Relaxed structures from a DFT study of these cases:
- an O vacancy with added H near the interface of amorphous HfO2 on amorphous In3GaZn2O8
- an O vacancy near the interface of amorphous HfO2 on amorphous In3GaZn2O8

They can include metastable forms and reference structures, such as a clean host or a free molecule. Learned potentials proposed many of the starting structures, and made any amorphous part.

A periodic cell (Ga10HHf40In30O159Zn20, charge +1), relaxed in r2SCAN:
260
Lattice="11 0 0 0 11 0 0 0 26.6804" pbc="T T T"
O 4.341 5.733 0.327
In 1.722 9.251 0.274
O 5.062 10.998 0.521
Ga 0.839 4.073 0.744
O 3.472 8.255 0.731
O 10.512 5.387 0.908
In 9.628 1.823 0.951
Zn 5.056 1.871 1.07
O 0.404 7.778 1.129
O 6.991 5.295 1.431
Zn 6.906 7.392 1.429
O 7.425 9.638 1.479
O 8.856 7.333 1.593
In 9.627 9.38 1.801
O 0.574 2.607 1.913
O 0.713 10.196 1.931
In 1.87 0.945 2.015
O 1.937 5.032 2
In 4.854 9.498 1.968
In 3.658 6.492 2.109
Zn 7.22 0.405 2.257
In 8.877 5.256 2.325
O 3.561 2.158 2.408
Ga 0.733 6.448 2.406
O 9.238 0.396 2.482
O 6.403 2.256 2.512
Zn 5.919 4.107 2.461
O 9.131 3.191 2.757
O 5.382 7.6 2.769
O 3.133 10.404 2.967
Zn 3.016 3.785 3.31
O 2.12 7.317 3.307
O 4.589 5.008 3.478
O 5.799 10.695 3.545
O 10.515 5.888 3.668
Zn 4.279 0.874 3.803
In 1.566 9.226 3.753
Zn 7.747 2.402 3.947
O 10.285 9.077 3.905
In 10.975 3.409 3.968
O 0.694 1.292 4.249
O 7.893 5.622 4.225
In 9.968 0.121 4.518
In 5.769 6.569 4.66
In 9.244 7.364 4.668
O 1.851 3.877 4.834
O 8.025 0.672 4.945
O 7.282 8.076 4.909
In 6.649 9.935 5.328
O 3.519 1.38 5.45
O 9.788 3.656 5.648
O 7.052 3.076 5.651
O 3.861 6.884 5.746
Ga 8.081 4.638 5.83
O 1.876 9.181 5.824
In 1.551 1.326 6.205
In 2.608 5.244 6.221
O 6.303 5.463 6.338
O 4.751 9.709 6.358
O 10.712 0.085 6.525
O 9.897 7.968 6.545
Ga 3.401 8.435 6.605
Zn 5.485 3.568 6.826
Ga 4.254 0.432 6.856
In 7.639 1.435 6.941
Zn 0.311 9.208 6.968
O 7.478 10.363 7.21
O 5.574 1.562 7.409
O 8.791 5.349 7.425
O 3.805 4.171 7.488
O 1.001 5.549 7.46
In 10.536 4.009 7.676
O 2.717 0.379 7.84
O 0.844 2.323 7.938
Ga 9.126 7.093 7.92
O 9.069 2.323 8.096
Zn 6.454 6.024 8.133
O 2.978 8.092 8.424
In 10.332 0.595 8.572
O 7.53 7.585 8.742
O 6.362 4.042 8.78
O 0.527 9.755 8.874
Zn 1.384 6.671 8.992
In 7.037 9.714 9.099
O 10.375 7.024 9.275
Zn 5.41 1.317 9.409
Zn 2.101 2.061 9.386
In 2.642 9.959 9.445
In 4.356 4.436 9.52
O 4.921 10.397 9.597
O 7.276 1.172 9.741
O 5.331 6.389 9.737
O 9.079 10.039 9.738
In 8.015 3.322 9.776
O 10.01 4.249 9.815
O 3.987 2.445 9.906
O 2.69 5.611 10.194
Ga 10.518 8.787 10.261
O 10.415 1.249 10.53
In 3.728 7.374 10.589
O 2.279 0.519 10.738
O 1.299 7.88 10.717
Ga 9.782 5.917 10.79
In 6.992 7.09 10.998
O 6.605 9.112 11.134
O 1.654 3.011 11.198
O 7.967 5.272 11.19
In 8.544 0.561 11.277
O 9.147 7.667 11.331
O 3.485 9.145 11.567
Ga 5.106 10.13 11.573
In 10.606 3.062 11.651
O 8.456 2.711 11.833
Zn 0.742 0.384 11.855
In 3.549 1.927 11.948
O 4.106 4.05 12.136
In 2.076 4.834 12.095
O 10.838 9.668 12.055
O 5.424 0.897 12.237
O 10.864 5.247 12.175
O 5.303 6.812 12.454
In 1.39 8.318 12.767
Zn 8.06 4.286 12.903
O 8.06 10.667 13.048
In 9.148 8.78 13.114
O 10.795 1.492 13.164
Ga 5.04 5.166 13.194
O 2.312 6.474 13.419
O 2.603 0.986 13.576
H 6.457 4.32 13.603
O 5.18 9.846 13.64
O 1.204 3.888 13.928
O 10.71 7.539 13.904
Zn 5.833 8.034 13.942
O 7.69 7.661 14.012
Hf 6.355 0.407 14.197
Zn 3.371 10.358 14.35
O 9.186 4.646 14.386
Hf 0.058 5.624 14.376
Zn 9.766 0.717 14.713
Hf 1.176 2.024 14.695
O 2.252 8.763 14.686
O 4.407 5.279 14.931
O 5.25 2.02 15.027
O 8.054 0.435 15.403
Hf 3.106 6.978 15.365
O 0.467 10.942 15.384
Zn 8.313 6.736 15.536
O 4.884 7.959 15.647
O 10.421 2.438 15.671
Hf 5.758 3.912 15.829
O 1.528 5.823 15.925
O 5.782 10.782 16.125
O 2.487 2.428 16.209
O 10.028 5.971 16.233
O 7.479 2.834 16.325
O 6.951 5.455 16.324
O 3.084 10.756 16.293
Hf 9.249 3.899 16.409
Hf 1.342 9.738 16.678
Hf 4.315 1.229 16.82
O 7.633 7.953 17.019
Hf 5.792 8.943 17.173
Hf 7.783 0.951 17.322
O 4.689 3.461 17.35
O 2.48 7.841 17.278
O 10.783 8.303 17.372
O 0.101 4.115 17.607
Hf 0.637 6.437 17.686
O 9.47 10.706 17.658
Hf 1.969 3.334 17.908
O 8.61 4.672 18.192
O 5.928 1.302 18.283
O 9.209 2.096 18.259
Hf 7.072 6.04 18.321
Hf 9.022 8.828 18.324
O 5.293 7.397 18.397
O 4.481 9.907 18.504
O 7.203 10.048 18.481
O 1.276 10.678 18.47
O 3.36 1.906 18.643
O 2.177 5.17 18.738
O 0.881 2.135 19.12
Hf 10.466 0.57 19.241
O 5.979 4.83 19.323
Hf 10.021 3.688 19.439
Hf 3.596 8.154 19.37
Hf 5.244 3.011 19.465
O 10.663 5.88 19.506
O 8.326 7.204 19.476
O 1.477 7.717 19.728
O 10 9.493 19.988
Hf 5.887 10.697 20.021
Hf 2.494 0.683 20.07
O 6.828 2.448 20.507
O 4.512 1.044 20.706
O 9.814 1.949 20.713
O 8.686 4.52 20.72
Hf 1.514 5.78 20.654
O 3.617 6.585 20.656
O 2.709 9.715 20.72
O 5.072 9.038 20.894
O 0.632 0.189 21.001
O 0.47 3.996 21.036
O 4.284 3.696 21.14
Hf 9.28 6.361 21.139
Hf 0.695 9.08 21.188
O 7.326 10.649 21.363
O 2.296 1.929 21.702
O 0.092 6.987 21.88
Hf 7.49 3.49 22.009
Hf 0.313 2.145 22.085
O 8.022 7.621 22.093
Hf 4.391 5.502 22.223
O 6.404 5.204 22.388
O 2.252 5.638 22.541
Hf 3.899 9.135 22.587
Hf 4.144 2.148 22.652
Hf 8.199 9.537 22.666
O 1.957 8.567 22.813
O 10.214 9.406 22.791
O 4.196 0.032 23.108
O 8.851 5.363 23.08
O 6.185 2.357 23.253
O 8.894 2.611 23.284
O 4.796 7.371 23.27
O 4.028 4.051 23.621
O 0.601 0.67 23.726
O 0.438 3.248 23.815
Hf 7.258 6.589 23.807
Hf 1.348 6.873 23.833
O 7.268 8.651 24.267
O 8.611 10.923 24.258
Hf 9.727 4.2 24.544
O 3.21 1.83 24.555
Hf 7.516 1.706 24.69
Hf 10.505 10.245 24.692
O 6.129 0.186 24.93
O 10.927 5.907 24.902
O 3.739 9.196 24.855
O 5.753 5.791 24.997
O 2.801 6.303 25.053
O 0.585 8.5 25.243
Hf 4.123 0.114 25.264
Hf 1.175 1.885 25.274
O 8.048 3.509 25.499
O 8.401 6.267 25.497
Hf 3.863 4.307 25.594
Hf 4.483 7.38 25.595
Hf 7.281 9.884 26.081
O 10.845 0.555 26.207
O 10.602 3.115 26.197
O 9.289 9.143 26.219
O 5.3 3.134 26.337
O 2.172 3.505 26.283
Zn 6.759 4.687 26.304
Hf 10.031 7.109 26.354
O 2.385 0.308 26.516
O 6.04 8.284 26.562
O 7.924 0.957 26.653

A periodic cell (Ga10HHf40In30O159Zn20, net moment 1 μB), relaxed in r2SCAN:
260
Lattice="11 0 0 0 11 0 0 0 26.6804" pbc="T T T"
O 4.333 5.719 0.322
In 1.725 9.248 0.282
O 5.064 10.981 0.508
Ga 0.833 4.069 0.744
O 3.478 8.244 0.722
O 10.499 5.374 0.892
In 9.619 1.819 0.953
Zn 5.053 1.856 1.072
O 0.414 7.756 1.118
O 6.982 5.283 1.428
Zn 6.904 7.383 1.426
O 7.422 9.634 1.472
O 8.855 7.324 1.567
In 9.625 9.37 1.805
O 0.556 2.601 1.898
O 0.711 10.181 1.924
O 1.931 5.021 2.006
In 4.849 9.493 1.974
In 1.846 0.943 2.062
In 3.661 6.477 2.111
Zn 7.228 0.383 2.299
In 8.872 5.253 2.322
O 3.553 2.154 2.401
Ga 0.737 6.444 2.413
O 9.239 0.386 2.479
O 6.394 2.236 2.514
Zn 5.924 4.093 2.48
O 9.117 3.186 2.746
O 5.385 7.59 2.759
O 3.134 10.397 2.969
Zn 3.014 3.772 3.332
O 2.127 7.314 3.305
O 4.584 4.999 3.482
O 5.799 10.675 3.552
O 10.515 5.87 3.664
Zn 4.294 0.877 3.793
In 1.568 9.22 3.773
Zn 7.748 2.399 3.95
O 10.285 9.06 3.901
In 10.961 3.416 3.967
O 0.704 1.289 4.224
O 7.886 5.614 4.22
In 9.978 0.11 4.524
In 5.768 6.565 4.663
In 9.248 7.357 4.686
O 8.029 0.667 4.942
O 1.845 3.842 4.863
O 7.281 8.066 4.921
In 6.657 9.927 5.345
O 3.537 1.398 5.437
O 7.042 3.074 5.649
O 9.777 3.658 5.654
Ga 8.073 4.638 5.832
O 3.869 6.879 5.755
O 1.886 9.164 5.841
In 1.56 1.395 6.189
In 2.605 5.243 6.228
O 6.3 5.457 6.347
O 4.755 9.714 6.377
O 10.737 0.11 6.527
O 9.896 7.99 6.559
Ga 3.414 8.43 6.613
Ga 4.257 0.444 6.841
Zn 5.479 3.567 6.827
In 7.644 1.438 6.937
Zn 0.318 9.226 6.973
O 7.49 10.367 7.226
O 5.578 1.564 7.421
O 8.786 5.364 7.427
O 3.796 4.161 7.498
O 0.992 5.56 7.459
In 10.526 4.019 7.681
O 2.723 0.421 7.835
Ga 9.12 7.109 7.926
O 0.842 2.346 7.952
O 9.062 2.332 8.11
Zn 6.461 6.027 8.14
O 2.988 8.103 8.441
In 10.34 0.608 8.57
O 6.363 4.05 8.791
O 7.525 7.593 8.757
O 0.536 9.765 8.887
Zn 1.362 6.66 9
In 7.042 9.724 9.114
O 10.363 7.029 9.287
Zn 5.406 1.313 9.409
Zn 2.111 2.082 9.388
In 2.648 9.997 9.421
In 4.361 4.441 9.522
O 4.904 10.395 9.623
O 5.33 6.396 9.749
O 7.269 1.167 9.76
In 8.011 3.321 9.788
O 10.007 4.258 9.829
O 9.088 10.04 9.754
O 3.996 2.452 9.924
O 2.689 5.608 10.194
Ga 10.526 8.79 10.269
O 10.417 1.256 10.535
In 3.706 7.404 10.53
O 2.288 0.528 10.747
O 1.292 7.86 10.725
Ga 9.778 5.923 10.805
In 6.987 7.097 11.007
O 1.659 3.017 11.212
O 7.965 5.277 11.21
O 6.606 9.123 11.151
In 8.548 0.56 11.283
O 9.146 7.671 11.35
O 3.475 9.13 11.609
Ga 5.095 10.124 11.59
In 10.609 3.069 11.65
Zn 0.743 0.388 11.848
O 8.46 2.712 11.847
In 3.554 1.93 11.959
In 2.085 4.845 12.096
O 10.856 9.669 12.065
O 4.108 4.051 12.159
O 10.869 5.252 12.188
O 5.425 0.894 12.259
O 5.337 6.808 12.484
In 1.42 8.326 12.767
Zn 8.065 4.287 12.916
In 9.169 8.787 13.127
O 8.079 10.677 13.066
O 10.806 1.496 13.168
Ga 5.051 5.165 13.206
O 2.306 6.47 13.444
O 2.614 0.988 13.592
H 6.463 4.304 13.627
O 5.188 9.844 13.66
O 1.215 3.893 13.942
O 10.732 7.549 13.916
Zn 5.848 8.033 13.955
O 7.71 7.695 14.052
Hf 6.364 0.405 14.201
O 9.194 4.658 14.397
Hf 0.077 5.634 14.381
Zn 3.378 10.358 14.356
Zn 9.77 0.716 14.705
Hf 1.181 2.03 14.695
O 2.261 8.764 14.707
O 4.415 5.278 14.945
O 5.26 2.019 15.04
O 8.062 0.442 15.414
Hf 3.116 6.974 15.376
O 0.468 10.94 15.391
Zn 8.332 6.734 15.546
O 10.424 2.435 15.674
O 4.892 7.957 15.661
Hf 5.767 3.913 15.837
O 1.542 5.82 15.943
O 5.792 10.782 16.136
O 2.493 2.425 16.214
O 10.044 5.973 16.243
O 7.488 2.839 16.334
O 6.958 5.458 16.329
O 3.092 10.756 16.301
Hf 9.262 3.901 16.409
Hf 1.349 9.737 16.676
Hf 4.324 1.229 16.824
O 7.64 7.949 17.033
Hf 5.802 8.942 17.18
Hf 7.79 0.952 17.328
O 2.493 7.838 17.294
O 4.69 3.461 17.355
O 10.793 8.305 17.378
O 0.111 4.11 17.61
Hf 0.647 6.438 17.696
O 9.477 10.704 17.663
Hf 1.979 3.332 17.912
O 8.621 4.672 18.191
O 5.934 1.302 18.287
O 9.218 2.093 18.264
Hf 7.083 6.04 18.325
Hf 9.031 8.827 18.329
O 5.303 7.398 18.406
O 4.489 9.905 18.509
O 7.212 10.049 18.489
O 1.283 10.675 18.473
O 3.367 1.903 18.647
O 2.186 5.167 18.745
O 0.889 2.132 19.122
Hf 10.476 0.567 19.243
O 5.985 4.83 19.321
Hf 10.03 3.685 19.441
Hf 3.599 8.152 19.369
Hf 5.25 3.011 19.469
O 10.67 5.874 19.509
O 8.338 7.202 19.481
O 1.478 7.712 19.73
O 10.005 9.493 19.993
Hf 5.894 10.697 20.026
Hf 2.501 0.68 20.073
O 6.835 2.451 20.507
O 4.519 1.043 20.708
O 9.822 1.945 20.714
O 8.689 4.514 20.713
Hf 1.52 5.776 20.658
O 3.622 6.587 20.658
O 2.716 9.71 20.717
O 5.082 9.039 20.898
O 0.64 0.183 21.003
O 0.474 3.994 21.038
O 4.284 3.696 21.137
Hf 9.286 6.352 21.145
Hf 0.701 9.076 21.191
O 7.335 10.65 21.363
O 2.299 1.927 21.701
O 0.097 6.981 21.881
Hf 7.498 3.49 22.014
Hf 0.318 2.139 22.093
O 8.028 7.614 22.09
Hf 4.395 5.501 22.225
O 6.406 5.2 22.385
O 2.256 5.636 22.541
Hf 3.907 9.13 22.59
Hf 4.148 2.146 22.654
Hf 8.208 9.531 22.662
O 1.964 8.562 22.81
O 10.224 9.398 22.788
O 4.189 0.03 23.104
O 8.851 5.35 23.071
O 6.188 2.353 23.243
O 8.904 2.604 23.278
O 4.808 7.364 23.265
O 4.032 4.048 23.617
O 0.604 0.667 23.726
O 0.444 3.245 23.812
Hf 7.257 6.586 23.809
Hf 1.35 6.871 23.837
O 8.618 10.918 24.243
O 7.273 8.648 24.257
Hf 9.73 4.194 24.546
O 3.216 1.833 24.553
Hf 7.52 1.694 24.683
Hf 10.508 10.237 24.696
O 3.754 9.187 24.845
O 6.13 0.179 24.915
O 10.929 5.901 24.894
O 5.754 5.781 24.996
O 2.804 6.297 25.045
O 0.591 8.495 25.238
Hf 4.121 0.109 25.263
Hf 1.176 1.874 25.283
O 8.038 3.506 25.482
O 8.406 6.258 25.482
Hf 3.861 4.293 25.592
Hf 4.485 7.37 25.599
Hf 7.279 9.882 26.081
O 10.841 0.545 26.204
O 10.595 3.102 26.184
O 9.287 9.137 26.208
O 5.295 3.116 26.328
O 2.163 3.506 26.275
Zn 6.75 4.669 26.308
Hf 10.031 7.104 26.352
O 2.382 0.301 26.498
O 6.053 8.267 26.544
O 7.928 0.95 26.632

A periodic cell (Ga10HHf40In30O159Zn20, charge +1), relaxed in r2SCAN:
260
Lattice="11 0 0 0 11 0 0 0 26.6804" pbc="T T T"
In 1.74 9.245 0.297
O 4.369 5.72 0.351
O 5.084 10.984 0.531
Ga 0.848 4.072 0.753
O 3.487 8.243 0.752
O 10.521 5.382 0.924
In 9.635 1.823 0.965
Zn 5.078 1.856 1.086
O 0.417 7.773 1.142
O 7.006 5.284 1.441
Zn 6.918 7.382 1.447
O 7.446 9.64 1.494
O 8.867 7.328 1.593
In 9.642 9.376 1.821
O 0.58 2.607 1.916
O 0.728 10.188 1.946
In 1.873 0.944 2.046
O 1.948 5.023 2.017
In 4.867 9.49 1.985
In 3.673 6.48 2.129
Zn 7.245 0.401 2.294
In 8.888 5.258 2.345
O 3.57 2.157 2.407
Ga 0.75 6.446 2.419
O 9.259 0.394 2.493
O 6.411 2.249 2.538
Zn 5.933 4.103 2.483
O 9.137 3.191 2.761
O 5.398 7.592 2.778
O 3.15 10.402 2.979
Zn 3.036 3.772 3.335
O 2.137 7.31 3.321
O 4.602 5.003 3.499
O 5.817 10.686 3.55
O 10.529 5.894 3.678
Zn 4.31 0.879 3.798
In 1.586 9.22 3.77
O 10.303 9.078 3.918
Zn 7.763 2.416 3.974
In 10.99 3.421 3.962
O 0.715 1.3 4.232
O 7.905 5.629 4.235
In 9.989 0.126 4.532
In 5.793 6.58 4.672
In 9.268 7.367 4.697
O 1.866 3.866 4.86
O 7.308 8.088 4.89
O 8.047 0.685 4.953
In 6.669 9.938 5.333
O 3.562 1.414 5.434
O 9.813 3.7 5.636
O 7.076 3.091 5.676
O 3.892 6.909 5.749
Ga 8.094 4.657 5.849
O 1.9 9.17 5.83
In 1.591 1.397 6.177
In 2.632 5.275 6.216
O 6.328 5.495 6.358
O 4.766 9.734 6.356
O 10.772 0.1 6.514
O 9.91 7.995 6.566
Ga 3.429 8.453 6.623
Zn 5.502 3.591 6.839
Ga 4.278 0.459 6.85
In 7.642 1.425 6.971
Zn 0.349 9.21 6.982
O 7.502 10.352 7.199
O 5.583 1.592 7.418
O 8.821 5.38 7.43
O 1.026 5.619 7.441
O 3.821 4.212 7.492
In 10.584 4.066 7.644
O 2.729 0.426 7.812
O 0.888 2.391 7.906
Ga 9.133 7.131 7.948
O 9.126 2.351 8.041
Zn 6.455 6.089 8.151
O 2.999 8.13 8.439
In 10.389 0.606 8.536
O 6.373 4.085 8.756
O 7.539 7.622 8.76
O 0.577 9.76 8.881
Zn 1.385 6.7 9.011
In 7.043 9.742 9.104
Zn 2.149 2.128 9.349
O 10.378 7.05 9.305
Zn 5.433 1.362 9.444
In 2.686 10.029 9.431
In 4.38 4.51 9.521
O 7.316 1.129 9.615
In 8.066 3.365 9.643
O 4.934 10.431 9.577
O 9.119 10.034 9.706
O 10.035 4.322 9.79
O 5.346 6.448 9.766
O 4.021 2.526 9.905
O 2.704 5.66 10.193
Ga 10.549 8.802 10.268
O 10.479 1.261 10.468
In 3.72 7.45 10.605
O 2.313 0.614 10.692
Ga 9.723 5.94 10.828
O 1.299 7.858 10.77
In 6.964 7.147 11.1
In 8.584 0.565 11.194
O 1.679 3.091 11.179
O 7.905 5.285 11.198
O 6.615 9.195 11.171
O 9.136 7.691 11.357
O 8.502 2.703 11.625
In 10.619 3.094 11.557
O 3.449 9.26 11.55
Ga 5.098 10.228 11.585
Zn 0.795 0.426 11.827
In 3.559 2.009 11.946
O 10.862 9.717 12.039
O 5.453 1.022 12.111
In 2.107 4.888 12.087
O 4.15 4.152 12.18
O 10.805 5.247 12.224
O 5.07 7.038 12.421
Zn 7.488 3.939 12.662
In 1.403 8.408 12.788
O 10.805 1.566 13.084
In 9.135 8.846 13.116
O 8.205 10.8 13.056
Ga 4.994 5.382 13.225
O 2.517 1.025 13.515
H 6.578 5.212 13.518
O 2.235 6.506 13.467
O 5.164 10.103 13.641
O 7.557 7.731 13.848
O 10.687 7.63 13.934
Zn 5.735 8.29 13.859
O 6.777 2.824 14.02
O 1.252 3.953 13.959
Hf 6.383 0.772 14.197
Hf 0.142 5.71 14.3
Zn 3.367 10.477 14.36
Zn 9.677 0.74 14.51
Hf 1.125 2.071 14.667
O 2.251 8.797 14.72
O 4.311 5.272 14.964
O 4.845 1.836 15.161
O 9.405 5.278 15.186
Zn 7.916 6.631 15.333
O 8.044 0.476 15.416
Hf 3.095 7.002 15.399
O 0.392 10.983 15.363
O 10.285 2.487 15.49
O 4.867 8.005 15.609
Hf 5.701 3.735 15.687
O 1.328 6.028 15.971
O 2.318 2.341 16.279
O 6.821 5.331 16.322
O 3.041 10.693 16.316
O 5.881 10.833 16.259
Hf 9.119 3.709 16.519
O 7.319 2.735 16.603
Hf 1.272 9.79 16.622
O 7.624 7.881 16.948
Hf 4.281 1.121 16.969
Hf 5.79 8.948 17.158
Hf 7.709 0.831 17.341
O 4.662 3.318 17.331
O 10.753 8.184 17.349
O 2.56 7.806 17.358
O 0.085 4.152 17.565
O 9.438 10.654 17.695
Hf 1.942 3.305 17.935
Hf 0.868 6.553 17.908
O 9.246 2.103 18.207
O 8.687 4.788 18.161
Hf 7.027 6.011 18.278
Hf 8.999 8.748 18.326
O 5.904 1.212 18.437
O 5.307 7.4 18.407
O 4.469 9.91 18.508
O 7.192 9.937 18.531
O 1.225 10.686 18.457
O 3.31 1.902 18.741
O 2.221 5.137 18.811
O 0.828 2.15 19.143
Hf 10.445 0.557 19.237
O 5.963 4.803 19.298
Hf 10.055 3.697 19.443
Hf 3.647 8.148 19.414
Hf 5.221 2.994 19.462
O 8.288 7.169 19.476
O 10.701 5.882 19.56
O 1.507 7.668 19.721
O 10.016 9.399 19.982
Hf 2.464 0.67 20.137
Hf 5.881 10.692 20.055
O 6.806 2.456 20.532
O 9.784 1.95 20.706
O 8.687 4.511 20.699
O 3.618 6.577 20.717
O 2.679 9.695 20.738
O 4.483 1.007 20.769
Hf 1.531 5.728 20.753
O 5.051 9.017 20.911
O 0.584 0.167 21.018
O 0.466 3.974 21.07
Hf 9.276 6.351 21.136
O 4.269 3.685 21.16
Hf 0.675 9.057 21.217
O 7.335 10.643 21.382
O 2.261 1.907 21.754
O 0.109 6.967 21.904
Hf 7.51 3.474 22.013
Hf 0.259 2.115 22.121
O 8.03 7.613 22.105
Hf 4.415 5.478 22.258
O 6.423 5.192 22.394
O 2.265 5.61 22.615
Hf 3.893 9.114 22.622
Hf 4.143 2.132 22.669
Hf 8.202 9.524 22.686
O 1.955 8.553 22.839
O 10.221 9.393 22.807
O 4.192 0.009 23.138
O 8.871 5.348 23.073
O 6.198 2.345 23.26
O 8.934 2.585 23.28
O 4.804 7.36 23.299
O 0.591 0.66 23.743
O 4.051 4.033 23.652
O 0.45 3.24 23.831
Hf 7.274 6.576 23.82
Hf 1.361 6.87 23.886
O 7.276 8.636 24.284
O 8.619 10.909 24.27
O 3.215 1.815 24.573
Hf 9.741 4.196 24.553
Hf 7.527 1.692 24.693
Hf 10.508 10.233 24.721
O 6.137 0.178 24.939
O 10.938 5.896 24.927
O 3.742 9.179 24.881
O 5.768 5.781 25.01
O 2.81 6.299 25.103
Hf 4.129 0.102 25.284
Hf 1.183 1.877 25.289
O 0.594 8.492 25.265
O 8.047 3.506 25.477
O 8.419 6.251 25.498
Hf 3.875 4.296 25.622
Hf 4.503 7.369 25.619
Hf 7.287 9.884 26.104
O 10.853 0.546 26.225
O 10.604 3.11 26.206
O 9.295 9.136 26.233
O 2.178 3.498 26.293
Zn 6.769 4.67 26.32
O 5.312 3.121 26.354
Hf 10.036 7.104 26.376
O 2.394 0.298 26.532
O 6.054 8.278 26.584
O 7.934 0.959 26.658
